Relaxed structures: Ru3PtGa4

Films of Ru3PtGa4 with (10-10) faces were cut to different thicknesses. Each has the bulk's composition, and bare surfaces. Indices refer to the conventional cell of the ordered crystal (R-3m). On the cubic axes of the simpler crystal in which Ru and Pt aren't told apart, (10-10) is of the type {211}. The in-plane lattice was held at the bulk's, and all atoms relaxed.

The (10-10) surface of Ru3PtGa4 (R-3m), 3.7 Å film, relaxed in r2SCAN:
24
Lattice="4.2556 0 0 0 20.9263 0 0 0 15.4503" pbc="T T F"
Ga 2.128 10.349 5.699
Ga 2.128 3.542 6.363
Ga 2.128 15.18 6.418
Ga 2.128 20.036 6.447
Ru 2.128 7.875 6.55
Ru 2.128 12.687 6.561
Ru 0 9.01 6.672
Ga 0 6.304 6.98
Pt 2.128 17.633 7.168
Ga 0 11.446 7.349
Ru 2.128 1.365 7.648
Pt 0 3.488 7.725
Ru 0 13.951 7.725
Ru 2.128 5.61 7.803
Ga 0 16.456 8.101
Pt 2.128 10.269 8.282
Ga 0 0.672 8.471
Ru 0 18.892 8.778
Ru 2.128 15.215 8.89
Ru 2.128 20.027 8.9
Ga 2.128 7.866 9.003
Ga 2.128 12.722 9.032
Ga 2.128 3.433 9.087
Ga 2.128 17.552 9.752

The (10-10) surface of Ru3PtGa4 (R-3m), 3.7 Å film, relaxed in PBEsol:
24
Lattice="4.245 0 0 0 20.8608 0 0 0 15.4503" pbc="T T F"
Ga 2.123 10.313 5.7
Ga 2.123 3.52 6.359
Ga 2.123 15.131 6.407
Ga 2.123 19.986 6.437
Ru 2.123 7.846 6.565
Ru 2.123 12.645 6.579
Ru 0 8.984 6.702
Ga 0 6.29 6.974
Pt 2.123 17.591 7.175
Ga 0 11.416 7.363
Ru 2.123 1.368 7.655
Pt 0 3.477 7.725
Ru 0 13.907 7.725
Ru 2.123 5.586 7.796
Ga 0 16.399 8.088
Pt 2.123 10.223 8.275
Ga 0 0.663 8.476
Ru 0 18.83 8.748
Ru 2.123 15.17 8.871
Ru 2.123 19.969 8.885
Ga 2.123 7.828 9.014
Ga 2.123 12.684 9.043
Ga 2.123 3.434 9.091
Ga 2.123 17.502 9.751

The (10-10) surface of Ru3PtGa4 (R-3m), 4.9 Å film, relaxed in r2SCAN:
32
Lattice="4.2556 0 0 0 20.9263 0 0 0 16.6754" pbc="T T F"
Ga 2.128 4.411 6.466
Ga 2.128 9.566 6.489
Ga 2.128 14.72 6.518
Ru 2.128 12.172 6.642
Ru 2.128 1.785 6.651
Ru 2.128 7.014 6.667
Ga 2.128 20.13 6.664
Pt 2.128 17.582 6.842
Ga 0 16.411 7.417
Ga 0 0.89 7.648
Pt 0 3.542 7.637
Ga 0 6.14 7.618
Ga 0 11.277 7.646
Ru 0 13.822 7.572
Ru 0 8.763 7.729
Ru 0 19.26 7.78
Ru 2.128 5.188 8.946
Ru 2.128 15.617 8.896
Ga 2.128 2.674 9.029
Pt 2.128 10.409 9.039
Ga 2.128 13.061 9.027
Ru 2.128 0.129 9.103
Ga 2.128 7.811 9.058
Ga 2.128 18.466 9.258
Pt 0 17.296 9.833
Ru 0 1.778 10.033
Ru 0 6.937 10.009
Ru 0 12.166 10.025
Ga 0 14.747 10.011
Ga 0 4.385 10.187
Ga 0 9.54 10.209
Ga 0 20.158 10.157

The (10-10) surface of Ru3PtGa4 (R-3m), 4.9 Å film, relaxed in PBEsol:
32
Lattice="4.245 0 0 0 20.8608 0 0 0 16.6754" pbc="T T F"
Ga 2.123 4.428 6.451
Ga 2.123 9.596 6.488
Ga 2.123 14.75 6.518
Ga 2.123 20.089 6.645
Ru 2.123 1.83 6.675
Ru 2.123 7.054 6.716
Ru 2.123 12.237 6.708
Pt 2.123 17.54 6.848
Ga 0 16.362 7.416
Ga 0 0.858 7.575
Ga 0 6.083 7.559
Ga 0 11.205 7.612
Ru 0 13.767 7.585
Pt 0 3.52 7.657
Ru 0 8.686 7.746
Ru 0 19.176 7.756
Ru 2.123 5.221 8.929
Ru 2.123 15.592 8.919
Pt 2.123 10.387 9.019
Ru 2.123 0.14 9.09
Ga 2.123 2.702 9.064
Ga 2.123 7.824 9.116
Ga 2.123 13.049 9.101
Ga 2.123 18.406 9.259
Pt 0 17.228 9.828
Ru 0 1.67 9.967
Ru 0 6.853 9.959
Ru 0 12.077 10
Ga 0 14.679 10.03
Ga 0 4.311 10.187
Ga 0 9.48 10.224
Ga 0 20.018 10.157

The (10-10) surface of Ru3PtGa4 (R-3m), 6.1 Å film, relaxed in r2SCAN:
40
Lattice="4.2556 0 0 0 20.9263 0 0 0 17.9005" pbc="T T F"
Ga 2.128 4.407 6.498
Ga 2.128 9.55 6.476
Ga 2.128 20.117 6.514
Ru 2.128 1.79 6.62
Ru 2.128 12.149 6.638
Ga 2.128 14.736 6.555
Pt 2.128 17.469 6.641
Ru 2.128 6.971 6.654
Ga 0 16.485 7.59
Ru 0 19.198 7.625
Ga 0 0.864 7.718
Pt 0 3.512 7.705
Ga 0 6.138 7.714
Ru 0 8.764 7.732
Ga 0 11.336 7.656
Ru 0 13.918 7.72
Ga 2.128 2.542 8.947
Ga 2.128 13.122 8.942
Ru 2.128 15.762 8.925
Ru 2.128 0 8.95
Ru 2.128 5.164 8.976
Ga 2.128 7.804 8.959
Pt 2.128 10.463 8.95
Ga 2.128 18.384 8.954
Ru 0 7.008 10.181
Ga 0 9.59 10.245
Ru 0 12.162 10.168
Ga 0 14.788 10.186
Pt 0 17.414 10.195
Ga 0 20.063 10.183
Ru 0 1.729 10.276
Ga 0 4.441 10.31
Ru 2.128 13.956 11.246
Pt 2.128 3.457 11.259
Ga 2.128 6.19 11.345
Ru 2.128 8.777 11.263
Ru 2.128 19.136 11.281
Ga 2.128 0.809 11.386
Ga 2.128 11.376 11.425
Ga 2.128 16.52 11.403

The (10-10) surface of Ru3PtGa4 (R-3m), 6.1 Å film, relaxed in PBEsol:
40
Lattice="4.245 0 0 0 20.8608 0 0 0 17.9005" pbc="T T F"
Ga 2.123 4.406 6.489
Ga 2.123 9.538 6.473
Ga 2.123 20.065 6.514
Ru 2.123 1.798 6.632
Ga 2.123 14.71 6.552
Ru 2.123 6.969 6.672
Ru 2.123 12.135 6.652
Pt 2.123 17.435 6.656
Ga 0 11.292 7.64
Ga 0 16.439 7.594
Ru 0 19.136 7.648
Ga 0 0.859 7.696
Pt 0 3.506 7.702
Ga 0 6.114 7.706
Ru 0 8.729 7.742
Ru 0 13.876 7.723
Ga 2.123 2.544 8.941
Ga 2.123 13.077 8.938
Ru 2.123 15.709 8.929
Ru 2.123 0 8.95
Ru 2.123 5.151 8.972
Ga 2.123 7.783 8.962
Pt 2.123 10.43 8.95
Ga 2.123 18.317 8.959
Ru 0 6.985 10.177
Ru 0 12.131 10.159
Ga 0 14.747 10.195
Pt 0 17.354 10.199
Ga 0 20.002 10.205
Ru 0 1.725 10.253
Ga 0 4.422 10.307
Ga 0 9.569 10.26
Pt 2.123 3.426 11.244
Ru 2.123 8.726 11.249
Ru 2.123 13.891 11.229
Ga 2.123 6.151 11.349
Ru 2.123 19.063 11.269
Ga 2.123 0.796 11.386
Ga 2.123 11.323 11.428
Ga 2.123 16.455 11.411
